Relaxed structures: Ia-3 Dy2O3(110) on Fm-3m Cs2SnCl6(110)

2 cells of Dy2O3(110) on 2 of Cs2SnCl6(110), with [001] along [001]; the film is strained by −2.7% and −2.7% in the plane and +2.5% along its normal. The learned potential PET-MAD placed the film on the substrate, for up to three pairs of terminations. DFT then relaxed up to 6 Å on each side of the interface, with the rest of the substrate held and the rest of the film rigid, and the same atoms of each slab alone.

The interface (60 Cl, 20 Cs, 80 Dy, 120 O and 10 Sn atoms), relaxed in r2SCAN+rVV10:
290
Lattice="0 10.2876 0 -14.5488 0 0 0 0 51.2" pbc="T T F"
Cl -9.037 0.003 6.722
Cl -1.762 0.003 6.722
Cl -12.791 10.284 6.723
Cl -5.516 10.284 6.723
Cl -7.274 2.454 8.449
Cl 0.001 2.454 8.449
Cl -7.28 7.829 8.443
Cl -0.006 7.829 8.443
Sn -7.276 10.285 8.384
Sn -0.002 10.285 8.384
Cs -10.91 2.467 8.485
Cs -3.636 2.467 8.485
Cs -10.909 7.818 8.476
Cs -3.635 7.818 8.476
Cl -12.834 10.283 10.173
Cl -8.991 10.285 10.173
Cl -5.56 10.283 10.173
Cl -1.716 10.285 10.173
Cl -12.631 5.147 10.331
Cl -9.194 5.141 10.329
Cl -5.357 5.147 10.331
Cl -1.92 5.141 10.329
Cs -14.547 2.559 12.073
Cs -7.273 2.559 12.073
Cl -10.918 2.695 12.084
Cl -3.643 2.695 12.084
Sn -10.911 5.145 12.089
Sn -3.637 5.145 12.089
Cl -10.91 7.597 12.084
Cl -3.635 7.597 12.084
Cs -14.547 7.729 12.073
Cs -7.272 7.729 12.073
Cl -12.645 5.144 13.82
Cl -9.178 5.144 13.82
Cl -5.371 5.144 13.82
Cl -1.904 5.144 13.82
Cl -12.815 0 13.99
Cl -9.008 0 13.99
Cl -5.541 0 13.99
Cl -1.734 0 13.99
Sn -7.274 0 15.723
Sn 0 0 15.723
Cl -7.274 2.452 15.723
Cl 0 2.452 15.723
Cs -10.912 2.572 15.723
Cs -3.637 2.572 15.723
Cs -10.912 7.716 15.723
Cs -3.637 7.716 15.723
Cl -7.274 7.836 15.723
Cl 0 7.836 15.723
Cl -12.815 0 17.457
Cl -9.008 0 17.457
Cl -5.541 0 17.457
Cl -1.734 0 17.457
Cl -12.645 5.144 17.627
Cl -9.178 5.144 17.627
Cl -5.371 5.144 17.627
Cl -1.904 5.144 17.627
Cs -0.005 2.575 19.341
Cl -3.631 2.701 19.33
Cl -10.912 7.587 19.346
Cs -7.272 2.579 19.355
Cl -10.919 2.699 19.391
Sn -10.912 5.136 19.362
Sn -3.637 5.161 19.372
Cl -3.638 7.587 19.372
Cs -7.241 7.716 19.361
Cs -0.035 7.697 19.372
Cl -9.186 5.148 21.116
Cl -5.359 5.115 21.121
Cl -1.913 5.125 21.122
Cl -12.636 5.157 21.12
Cl -8.974 0.041 21.165
Cl -5.531 0.009 21.178
Cl -1.769 10.23 21.225
Cl -12.847 10.28 21.194
Cs -3.636 2.429 22.82
Cl -0.043 2.445 22.926
Cs -10.871 7.8 22.854
Cl -7.243 7.818 22.921
Sn -7.231 10.268 22.925
Sn -0.039 10.283 22.924
Cl -7.217 2.463 22.993
Cl -0.004 7.857 23.072
Cs -10.903 2.602 23.21
Cs -3.711 7.07 24.072
Cl -9.027 10.282 24.543
Cl -12.732 0.1 24.555
Cl -5.401 10.272 24.59
Cl -1.795 0.079 24.668
O -11.012 3.053 26.637
O -3.371 5.124 26.611
O -3.683 8.119 26.745
Dy -5.115 3.816 26.82
O -7.081 7.422 26.819
O -14.429 2.326 26.855
Dy -12.349 8.973 26.88
O -7.045 2.87 27.009
Dy -1.715 3.545 27.004
Dy -8.958 8.671 27.011
O -10.554 10.218 26.992
Dy -9.018 3.658 27.096
O -10.906 7.433 27.075
O -14.276 8.039 27.112
Dy -1.693 8.846 27.088
O -3.677 2.359 27.163
O -0.271 5.086 27.219
Dy -5.63 9.059 27.246
Dy -12.934 3.898 27.265
O -7.513 10.165 27.356
Dy -3.717 6.479 28.398
O -1.683 0.077 28.549
Dy -11.017 1.345 28.517
O -8.936 5.205 28.528
O -5.466 4.949 28.601
O -12.796 10.143 28.653
O -5.191 0.338 28.798
Dy -14.456 1.393 28.85
Dy -7.144 1.386 28.785
O -12.482 5.481 28.792
Dy -14.441 6.52 28.782
Dy -7.146 6.521 28.828
O -9.155 2.472 28.881
O -1.883 7.586 28.889
O -12.69 2.728 29.125
O -1.587 2.916 29.096
Dy -10.612 6.548 29.118
O -5.366 7.833 29.12
O -8.827 7.993 29.114
Dy -3.348 1.42 29.152
Dy -8.755 3.964 30.535
Dy -1.499 9.09 30.528
O -10.702 0.464 30.586
O -0.109 5.116 30.614
O -3.424 5.609 30.565
O -7.383 10.267 30.609
O -6.858 2.739 30.671
O -14.14 7.871 30.668
Dy -12.636 4.275 30.769
Dy -5.334 4.336 30.776
Dy -5.36 9.401 30.758
Dy -12.631 9.466 30.786
O -0.019 0.425 30.923
O -3.849 2.731 30.887
O -10.59 5.103 30.929
O -7.268 5.574 30.908
O -11.123 7.869 30.861
O -3.324 10.242 30.94
Dy -1.934 3.989 31.031
Dy -9.202 9.119 31.016
Dy -7.376 1.429 32.414
O -12.576 2.717 32.353
O -9.141 2.912 32.444
Dy -0.102 6.573 32.414
O -5.302 7.861 32.353
O -1.867 8.056 32.444
O -1.564 2.425 32.603
O -8.838 7.569 32.603
Dy -10.806 1.394 32.676
Dy -3.531 1.391 32.677
Dy -10.805 6.535 32.677
Dy -3.532 6.537 32.676
O -5.501 0.361 32.752
O -12.775 5.505 32.752
Dy -14.236 1.358 32.939
O -5.197 5.018 32.908
Dy -6.961 6.502 32.939
O -12.471 10.162 32.908
O -9.039 0.069 32.998
O -1.765 5.212 32.998
Dy -12.414 3.968 34.327
Dy -5.14 9.111 34.327
O -7.068 2.352 34.449
O -3.748 2.82 34.433
O -14.343 7.496 34.449
O -11.022 7.964 34.433
O -3.221 0.061 34.489
O -10.496 5.204 34.489
Dy -8.988 3.603 34.592
Dy -1.715 3.664 34.593
Dy -1.714 8.747 34.592
Dy -8.989 8.807 34.593
O -0.205 0.062 34.697
O -10.905 2.349 34.738
O -7.479 5.206 34.697
O -3.631 7.492 34.738
O -14.227 2.821 34.752
O -6.952 7.964 34.752
Dy -5.562 3.969 34.858
Dy -12.836 9.112 34.858
O -8.937 0.067 36.186
Dy -3.737 1.354 36.245
O -1.662 5.211 36.186
Dy -11.012 6.498 36.245
O -12.779 5.018 36.277
O -5.504 10.161 36.277
O -12.476 0.364 36.435
O -5.202 5.508 36.435
Dy -14.443 1.397 36.509
Dy -7.167 1.393 36.508
Dy -14.441 6.536 36.508
Dy -7.169 6.54 36.509
O -1.864 2.425 36.584
O -9.138 7.568 36.584
O -8.832 2.912 36.741
O -1.557 8.055 36.741
Dy -10.597 1.431 36.771
O -5.399 2.719 36.83
Dy -3.323 6.575 36.771
O -12.674 7.862 36.83
Dy -1.5 3.964 38.16
Dy -8.775 9.108 38.16
O -3.433 0.435 38.279
O -14.133 2.725 38.323
O -7.387 5.112 38.266
O -10.707 5.579 38.279
O -6.859 7.869 38.323
O -0.113 10.256 38.266
Dy -12.624 4.326 38.426
Dy -5.349 4.268 38.424
Dy -12.623 9.412 38.424
Dy -5.35 9.47 38.426
O -11.116 2.723 38.529
O -3.841 7.866 38.529
O -7.269 0.435 38.57
O -3.315 5.108 38.585
O -14.543 5.579 38.57
O -10.589 10.252 38.585
Dy -9.199 3.961 38.69
Dy -1.925 9.105 38.69
O -5.314 2.709 40.006
O -12.588 7.853 40.006
Dy -0.108 1.437 40.091
O -1.863 2.917 40.114
Dy -7.383 6.58 40.091
O -9.138 8.061 40.114
Dy -10.812 1.406 40.338
Dy -3.528 1.385 40.331
O -8.841 2.419 40.281
Dy -10.803 6.529 40.331
Dy -3.538 6.55 40.338
O -1.567 7.563 40.281
O -12.78 0.369 40.401
O -5.505 5.513 40.401
Dy -6.952 1.349 40.58
O -12.467 5.007 40.603
Dy -14.227 6.493 40.58
O -5.193 10.151 40.603
O -1.762 0.05 40.679
O -9.037 5.194 40.679
Dy -5.14 4.004 41.998
Dy -12.414 9.148 41.998
O -10.501 0.062 42.111
O -14.338 2.376 42.127
O -11.039 2.811 42.137
O -3.226 5.205 42.111
O -7.063 7.519 42.127
O -3.765 7.955 42.137
Dy -1.703 3.636 42.284
Dy -9.015 3.657 42.339
Dy -8.978 8.78 42.284
Dy -1.74 8.801 42.339
O -7.442 0.089 42.413
O -3.627 2.345 42.377
O -6.96 2.82 42.404
O -0.167 5.233 42.413
O -10.902 7.489 42.377
O -14.235 7.964 42.404
Dy -12.799 4.015 42.696
Dy -5.524 9.159 42.696
O -1.717 0.109 43.819
O -8.991 5.252 43.819
Dy -11.082 1.378 43.873
O -5.533 5.04 43.876
Dy -3.808 6.522 43.873
O -12.807 10.184 43.876
Dy -7.16 1.466 44.027
Dy -14.434 6.61 44.027
Dy -14.416 1.416 44.09
Dy -7.142 6.56 44.09
O -5.207 0.541 44.228
O -12.482 5.685 44.228
Dy -3.237 1.455 44.286
O -9.125 2.173 44.251
Dy -10.512 6.599 44.286
O -1.851 7.317 44.251
O -12.7 2.671 44.435
O -1.617 2.9 44.381
O -5.425 7.815 44.435
O -8.891 8.043 44.381

The strained slab of Ia-3 Dy2O3(110) alone (80 Dy and 120 O atoms), relaxed in r2SCAN+rVV10:
200
Lattice="0 10.2876 0 -14.5488 0 0 0 0 30.72" pbc="T T F"
O -14.425 2.273 6.587
O -11 2.999 6.554
Dy -5.072 3.863 6.575
O -3.294 5.105 6.606
O -7.15 7.417 6.587
O -3.726 8.142 6.554
Dy -12.347 9.007 6.575
O -10.569 10.249 6.607
O -7.015 2.908 6.762
Dy -1.711 3.549 6.796
Dy -9.016 3.657 6.843
O -14.289 8.052 6.762
Dy -8.986 8.693 6.796
Dy -1.741 8.8 6.843
O -3.684 2.348 6.915
O -10.958 7.492 6.915
Dy -12.926 3.861 7.029
O -0.232 5.065 6.976
Dy -5.652 9.005 7.029
O -7.507 10.209 6.976
Dy -11.004 1.345 8.22
Dy -3.729 6.489 8.22
O -1.693 0.054 8.285
O -8.967 5.198 8.285
O -5.499 4.962 8.375
O -12.773 10.106 8.375
O -5.199 0.312 8.548
Dy -7.132 1.385 8.499
O -12.473 5.455 8.548
Dy -14.407 6.528 8.499
Dy -14.453 1.356 8.59
O -9.13 2.446 8.627
Dy -7.179 6.5 8.59
O -1.855 7.59 8.627
Dy -3.353 1.403 8.897
O -12.704 2.692 8.896
O -1.567 2.876 8.868
Dy -10.628 6.547 8.897
O -5.429 7.836 8.896
O -8.842 8.02 8.868
O -10.701 0.462 10.337
Dy -8.766 3.94 10.282
O -0.116 5.126 10.347
O -3.427 5.606 10.337
Dy -1.492 9.084 10.282
O -7.391 10.27 10.347
O -6.858 2.723 10.413
O -14.133 7.867 10.413
Dy -12.646 4.261 10.519
Dy -5.346 4.323 10.531
Dy -5.372 9.405 10.519
Dy -12.621 9.467 10.531
O -3.848 2.724 10.634
O -11.123 7.868 10.634
O -0.015 0.412 10.671
O -10.598 5.088 10.693
O -7.29 5.556 10.671
O -3.324 10.232 10.693
Dy -1.932 3.981 10.78
Dy -9.206 9.125 10.78
O -12.577 2.711 12.107
O -5.303 7.855 12.107
Dy -7.377 1.423 12.168
O -9.142 2.906 12.198
Dy -0.103 6.567 12.168
O -1.868 8.05 12.198
Dy -10.807 1.388 12.43
Dy -3.532 1.385 12.431
O -1.565 2.419 12.358
Dy -10.806 6.529 12.431
Dy -3.533 6.532 12.43
O -8.839 7.563 12.358
O -5.502 0.355 12.506
O -12.776 5.499 12.506
Dy -14.237 1.352 12.693
O -5.198 5.012 12.662
Dy -6.962 6.495 12.693
O -12.472 10.155 12.662
O -9.04 0.063 12.753
O -1.766 5.207 12.753
Dy -12.415 3.962 14.082
Dy -5.141 9.105 14.082
O -3.222 0.055 14.243
O -7.069 2.346 14.203
O -3.749 2.814 14.187
O -10.497 5.198 14.243
O -14.344 7.49 14.203
O -11.023 7.958 14.187
Dy -8.989 3.597 14.346
Dy -1.716 3.658 14.347
Dy -1.714 8.741 14.346
Dy -8.99 8.802 14.347
O -0.206 0.056 14.451
O -10.906 2.343 14.492
O -14.228 2.814 14.506
O -7.48 5.2 14.451
O -3.632 7.486 14.492
O -6.953 7.958 14.506
Dy -5.563 3.963 14.612
Dy -12.837 9.106 14.612
O -8.938 0.061 15.941
O -1.663 5.205 15.941
Dy -3.738 1.348 16
O -12.78 5.012 16.032
Dy -11.013 6.492 16
O -5.505 10.155 16.032
O -12.477 0.358 16.19
O -5.203 5.502 16.19
Dy -14.444 1.391 16.263
Dy -7.168 1.387 16.263
O -1.865 2.419 16.339
Dy -14.443 6.53 16.263
Dy -7.17 6.534 16.263
O -9.139 7.562 16.339
Dy -10.598 1.425 16.526
O -8.833 2.906 16.495
Dy -3.324 6.569 16.526
O -1.558 8.049 16.495
O -5.4 2.713 16.584
O -12.675 7.856 16.584
Dy -1.501 3.958 17.914
Dy -8.776 9.102 17.914
O -3.434 0.429 18.034
O -7.388 5.106 18.02
O -10.708 5.573 18.034
O -0.114 10.25 18.02
O -14.134 2.719 18.077
O -6.86 7.863 18.077
Dy -12.625 4.32 18.18
Dy -5.35 4.262 18.178
Dy -12.624 9.406 18.178
Dy -5.351 9.464 18.18
O -7.27 0.429 18.324
O -11.117 2.716 18.283
O -3.316 5.102 18.339
O -14.544 5.573 18.324
O -3.842 7.86 18.283
O -10.59 10.246 18.339
Dy -9.2 3.955 18.444
Dy -1.926 9.099 18.444
Dy -0.109 1.431 19.845
O -5.315 2.703 19.76
Dy -7.384 6.574 19.845
O -12.589 7.847 19.76
O -1.865 2.911 19.868
O -9.139 8.055 19.868
O -8.842 2.413 20.035
O -1.567 7.557 20.035
Dy -10.813 1.4 20.092
Dy -3.529 1.379 20.085
Dy -10.804 6.523 20.085
Dy -3.539 6.544 20.092
O -12.781 0.363 20.155
O -5.506 5.507 20.155
Dy -6.953 1.343 20.334
Dy -14.228 6.487 20.334
O -1.763 0.044 20.433
O -12.468 5.001 20.358
O -9.038 5.188 20.433
O -5.194 10.145 20.358
Dy -5.141 3.998 21.752
Dy -12.415 9.142 21.752
O -10.502 0.056 21.865
O -14.339 2.37 21.881
O -11.04 2.805 21.892
O -3.227 5.199 21.865
O -7.064 7.513 21.881
O -3.766 7.949 21.892
Dy -1.704 3.63 22.038
Dy -8.979 8.774 22.038
O -3.628 2.339 22.131
Dy -9.016 3.651 22.093
O -10.903 7.483 22.131
Dy -1.742 8.795 22.093
O -7.443 0.083 22.168
O -6.962 2.814 22.158
O -0.168 5.227 22.168
O -14.236 7.958 22.158
Dy -12.799 4.009 22.45
Dy -5.525 9.152 22.45
O -1.718 0.102 23.574
Dy -11.083 1.372 23.627
O -5.534 5.034 23.631
O -8.992 5.246 23.574
Dy -3.809 6.516 23.627
O -12.808 10.178 23.631
Dy -14.417 1.41 23.844
Dy -7.161 1.46 23.781
Dy -14.435 6.604 23.781
Dy -7.143 6.554 23.844
O -5.208 0.535 23.982
Dy -3.239 1.449 24.04
O -9.126 2.167 24.005
O -12.483 5.679 23.982
Dy -10.513 6.593 24.04
O -1.852 7.311 24.005
O -1.618 2.894 24.135
O -8.892 8.037 24.135
O -12.7 2.665 24.189
O -5.426 7.809 24.189

The interface (60 Cl, 20 Cs, 80 Dy, 120 O and 10 Sn atoms), relaxed in r2SCAN+rVV10:
290
Lattice="0 10.2876 0 -14.5488 0 0 0 0 51.2" pbc="T T F"
Cl -9.037 0.003 6.655
Cl -1.762 0.003 6.655
Cl -12.791 10.284 6.656
Cl -5.516 10.284 6.656
Sn -7.276 10.285 8.317
Sn -0.002 10.285 8.317
Cs -10.91 2.467 8.418
Cl -7.274 2.454 8.382
Cs -3.636 2.467 8.418
Cl 0.001 2.454 8.382
Cs -10.909 7.818 8.409
Cl -7.28 7.829 8.376
Cs -3.635 7.818 8.409
Cl -0.006 7.829 8.376
Cl -12.834 10.283 10.106
Cl -8.991 10.285 10.106
Cl -5.56 10.283 10.106
Cl -1.716 10.285 10.106
Cl -12.631 5.147 10.263
Cl -9.194 5.141 10.261
Cl -5.357 5.147 10.263
Cl -1.92 5.141 10.261
Cs -14.547 2.559 12.006
Cs -7.273 2.559 12.006
Cl -10.918 2.695 12.016
Cl -3.643 2.695 12.016
Sn -10.911 5.145 12.022
Sn -3.637 5.145 12.022
Cl -10.91 7.597 12.017
Cl -3.635 7.597 12.017
Cs -14.547 7.729 12.006
Cs -7.272 7.729 12.006
Cl -12.645 5.144 13.753
Cl -9.178 5.144 13.753
Cl -5.371 5.144 13.753
Cl -1.904 5.144 13.753
Cl -12.815 0 13.923
Cl -9.008 0 13.923
Cl -5.541 0 13.923
Cl -1.734 0 13.923
Sn -7.274 0 15.656
Sn 0 0 15.656
Cl -7.274 2.452 15.656
Cl 0 2.452 15.656
Cs -10.912 2.572 15.656
Cs -3.637 2.572 15.656
Cs -10.912 7.716 15.656
Cs -3.637 7.716 15.656
Cl -7.274 7.836 15.656
Cl 0 7.836 15.656
Cl -12.815 0 17.39
Cl -9.008 0 17.39
Cl -5.541 0 17.39
Cl -1.734 0 17.39
Cl -12.645 5.144 17.56
Cl -9.178 5.144 17.56
Cl -5.371 5.144 17.56
Cl -1.904 5.144 17.56
Cs -0.035 2.616 19.243
Cs -14.537 7.695 19.244
Cs -7.239 2.573 19.32
Cl -10.905 2.712 19.27
Cl -3.643 2.696 19.3
Sn -3.641 5.12 19.304
Sn -10.908 5.168 19.299
Cl -10.908 7.596 19.322
Cl -3.646 7.581 19.259
Cs -7.287 7.714 19.292
Cl -12.845 0.049 21.01
Cl -1.782 0.014 21.008
Cl -1.916 5.166 21.049
Cl -12.631 5.143 21.056
Cl -9.184 5.14 21.061
Cl -5.365 5.157 21.061
Cl -5.53 0.005 21.201
Cl -8.984 10.285 21.182
Sn -0.054 0.056 22.701
Cs -10.895 2.508 22.73
Cs -3.618 7.819 22.715
Cl -0.067 2.48 22.815
Cl -14.538 7.901 22.792
Cl -7.31 7.805 22.912
Sn -7.255 10.255 22.918
Cl -7.242 2.404 23.03
Cs -10.98 7.524 23.652
Cs -3.722 3.005 24.171
Cl -12.743 0.071 24.351
Cl -1.828 10.257 24.423
Cl -9.136 10.252 24.541
Cl -5.488 10.09 24.627
O -3.67 1.96 26.794
O -3.856 4.964 26.829
O -10.917 7.084 26.752
O -7.508 7.319 26.926
Dy -13.151 0.764 27.01
O -0.249 2.211 26.951
Dy -5.845 5.929 26.983
O -14.503 6.603 27.016
O -7.228 1.517 27.137
Dy -1.933 0.672 27.208
Dy -9.203 5.815 27.242
O -11.187 10.123 27.211
Dy -9.19 0.742 27.26
Dy -1.935 5.947 27.265
Dy -5.296 0.639 27.409
O -10.837 4.309 27.385
Dy -12.561 5.806 27.434
O -3.54 9.46 27.444
O -7.319 4.564 27.494
O -0.091 9.723 27.581
Dy -3.567 3.301 28.553
Dy -10.83 8.445 28.592
O -1.684 4.552 28.844
O -12.767 1.684 28.929
O -9.408 2.113 28.888
O -5.44 6.757 28.888
O -2.123 7.264 28.896
O -8.906 9.653 28.881
Dy -7.341 2.925 28.951
Dy -0.134 2.944 29.012
Dy -7.386 8.062 29.01
Dy -0.064 8.082 28.978
O -5.297 2.092 29.143
O -12.584 7.228 29.127
O -2.075 1.708 29.17
O -13.149 4.512 29.172
O -9.314 6.793 29.159
O -5.865 9.628 29.173
Dy -11.239 3.277 29.286
Dy -3.958 8.435 29.307
O -7.33 4.49 30.61
O -0.061 9.627 30.614
Dy -9.415 0.64 30.693
O -3.9 4.296 30.662
Dy -2.144 5.78 30.701
O -11.176 9.432 30.669
Dy -12.839 0.675 30.94
Dy -5.545 0.704 30.941
O -10.854 4.793 30.871
O -3.582 9.939 30.881
O -7.52 1.712 30.996
Dy -12.817 5.838 30.95
Dy -5.561 5.805 30.95
O -0.244 6.851 30.998
Dy -1.708 0.729 31.19
O -14.508 2.205 31.168
Dy -8.977 5.859 31.2
O -7.221 7.346 31.157
O -11.053 1.993 31.272
O -3.776 7.133 31.274
Dy -7.163 3.254 32.582
Dy -14.437 8.397 32.582
O -5.247 2.014 32.745
O -13.05 4.402 32.688
O -1.821 4.869 32.702
O -12.521 7.158 32.745
O -5.775 9.545 32.688
O -9.095 10.012 32.702
Dy -11.011 3.557 32.846
Dy -3.738 3.615 32.848
Dy -3.737 8.701 32.846
Dy -11.012 8.759 32.848
O -2.229 2.012 32.952
O -8.977 4.398 33.008
O -5.657 4.869 32.992
O -9.504 7.156 32.952
O -1.703 9.542 33.008
O -12.932 10.012 32.992
Dy -0.313 3.25 33.112
Dy -7.588 8.394 33.112
O -10.964 2.007 34.44
O -3.69 7.151 34.44
Dy -5.765 0.718 34.501
O -7.529 2.201 34.531
Dy -13.039 5.862 34.501
O -0.255 7.345 34.531
O -14.501 1.715 34.691
O -7.227 6.859 34.691
Dy -9.194 0.683 34.763
Dy -1.919 0.681 34.764
O -11.164 4.794 34.839
Dy -9.194 5.825 34.764
Dy -1.92 5.827 34.763
O -3.889 9.938 34.839
Dy -12.624 0.647 35.026
O -3.585 4.307 34.995
Dy -5.349 5.791 35.026
O -10.86 9.451 34.995
O -0.153 4.502 35.086
O -7.427 9.646 35.086
Dy -10.802 3.257 36.415
Dy -3.528 8.401 36.415
O -5.457 1.641 36.536
O -2.136 2.11 36.52
O -12.731 6.785 36.536
O -9.41 7.254 36.52
O -8.884 4.494 36.576
O -1.609 9.638 36.576
Dy -7.376 2.893 36.679
Dy -0.103 2.953 36.68
Dy -0.102 8.037 36.679
Dy -7.378 8.097 36.68
O -9.293 1.638 36.825
O -12.615 2.11 36.839
O -5.867 4.495 36.784
O -2.019 6.782 36.825
O -5.34 7.254 36.839
O -13.142 9.639 36.784
Dy -3.95 3.258 36.945
Dy -11.224 8.402 36.945
Dy -2.126 0.644 38.333
O -0.051 4.501 38.274
Dy -9.4 5.787 38.333
O -7.325 9.645 38.274
O -11.167 4.307 38.364
O -3.893 9.451 38.364
O -3.59 4.797 38.523
O -10.864 9.941 38.523
Dy -12.832 0.686 38.596
Dy -5.555 0.682 38.596
Dy -12.83 5.826 38.596
Dy -5.557 5.83 38.596
O -0.252 1.714 38.672
O -7.526 6.858 38.672
O -7.22 2.201 38.828
O -14.494 7.345 38.828
Dy -8.986 0.72 38.858
O -3.788 2.008 38.917
Dy -1.711 5.864 38.858
O -11.062 7.152 38.917
Dy -14.434 3.274 40.254
O -5.768 4.386 40.339
Dy -7.16 8.418 40.254
O -13.043 9.53 40.339
O -12.514 2.022 40.394
O -9.08 4.855 40.358
O -5.24 7.165 40.394
O -1.806 9.999 40.358
Dy -11.014 3.62 40.502
Dy -3.721 3.55 40.517
Dy -10.996 8.694 40.517
Dy -3.74 8.763 40.502
O -9.501 2.018 40.627
O -2.226 7.161 40.627
O -1.701 4.417 40.679
O -12.929 4.903 40.694
O -8.975 9.56 40.679
O -5.655 10.047 40.694
Dy -7.591 3.236 40.751
Dy -0.317 8.379 40.751
Dy -13.011 0.704 42.147
O -3.67 1.988 42.14
Dy -5.737 5.848 42.147
O -10.944 7.131 42.14
O -0.241 2.177 42.167
O -7.516 7.32 42.167
O -7.232 1.728 42.405
O -14.507 6.872 42.405
Dy -9.219 0.67 42.532
Dy -1.912 0.658 42.45
O -3.889 4.761 42.49
Dy -9.186 5.802 42.45
Dy -1.944 5.814 42.532
O -11.163 9.905 42.49
O -10.861 4.253 42.665
O -7.402 4.493 42.75
O -3.587 9.397 42.665
O -0.128 9.637 42.75
Dy -5.361 0.634 42.82
Dy -12.635 5.778 42.82
Dy -3.442 3.162 44.027
Dy -10.716 8.305 44.027
O -12.707 1.622 44.142
O -1.593 4.366 44.075
O -5.433 6.765 44.142
O -8.868 9.51 44.075
Dy -7.351 2.955 44.204
Dy -0.076 8.099 44.204
O -9.349 2.202 44.293
Dy -0.105 2.853 44.255
O -2.075 7.346 44.293
Dy -7.38 7.997 44.255
O -13.056 4.395 44.446
O -5.782 9.539 44.446
O -1.937 1.572 44.45
O -5.37 2.31 44.497
Dy -11.299 3.135 44.468
O -9.211 6.716 44.45
O -12.645 7.454 44.497
Dy -4.024 8.279 44.468
